Relaxed point defects in Mg2Pt5Ge (Pbam)

Each is one defect in a periodic cell, named by the atoms that it adds and removes. Nearby atoms may have rearranged, and its site needn't be the most stable one. Unless it was free, the lattice is the bulk crystal's, which may come from another functional.

One interstitial H atom (Ge8HMg16Pt40), relaxed in r2SCAN with the lattice free:
65
Lattice="-5.551 0.006 -8.0616 5.5469 0.0016 -8.0588 -5.5446 -10.8001 0.0036" pbc="T T T"
Pt -2.475 -2.516 -14.17
Pt -3.054 -8.211 -14.109
Pt -2.804 -5.454 -14.14
Pt 0.021 -0.003 -14.113
H -2.211 -4.026 -13.307
Pt -7.188 -9.639 -12.1
Mg -4.489 -9.291 -12.096
Mg -1.714 -6.935 -12.093
Pt -4.419 -6.571 -12.091
Mg -3.845 -3.879 -12.058
Mg -1.015 -1.517 -12.097
Pt 1.681 -1.164 -12.095
Pt -1.013 -4.275 -12.019
Pt -3.053 -8.2 -10.085
Pt -5.828 -8.015 -10.085
Pt -0.277 -8.019 -10.079
Ge -5.528 -5.406 -10.076
Pt -2.755 -5.409 -10.077
Pt -5.229 -2.789 -10.071
Pt 0.33 -2.784 -10.069
Pt -2.444 -2.616 -10.084
Ge -2.749 -0.005 -10.086
Pt 0.012 0 -10.089
Ge 2.801 -0.001 -10.089
Ge 0.056 -5.433 -10.041
Pt -7.188 -9.649 -8.063
Pt -1.639 -9.64 -8.066
Mg -10.038 -9.298 -8.066
Mg -4.493 -9.286 -8.07
Mg -7.247 -6.935 -8.075
Mg -1.71 -6.927 -8.068
Pt -4.403 -6.577 -8.077
Pt 1.144 -6.595 -8.06
Pt -6.644 -4.247 -8.063
Pt -1.087 -4.246 -8.069
Mg -3.785 -3.885 -8.071
Mg 1.75 -3.888 -8.073
Mg -1.019 -1.519 -8.065
Mg 4.552 -1.508 -8.082
Pt -3.859 -1.165 -8.072
Pt 1.671 -1.155 -8.091
Ge -2.767 -10.768 -6.054
Pt -3.053 -8.19 -6.053
Pt -5.825 -8.008 -6.053
Ge -5.454 -5.406 -6.067
Pt -2.745 -5.406 -6.054
Pt 0.315 -2.796 -6.053
Pt -2.452 -2.614 -6.052
Ge -2.755 -0.012 -6.053
Pt 0.028 -0.003 -6.054
Pt -0.28 -8.018 -6.048
Ge -0.001 -5.413 -6.046
Pt -5.224 -2.796 -6.049
Pt -7.182 -9.646 -4.04
Mg -4.487 -9.284 -4.036
Mg -1.716 -6.928 -4.031
Pt -4.411 -6.566 -4.035
Pt -1.088 -4.248 -4.027
Mg -3.768 -3.881 -4.03
Mg -1.013 -1.525 -4.038
Pt 1.685 -1.162 -4.033
Pt -3.051 -8.21 -2.02
Pt -2.75 -5.412 -2.014
Pt -2.445 -2.613 -2.019
Pt 0.023 -0.005 -2.027
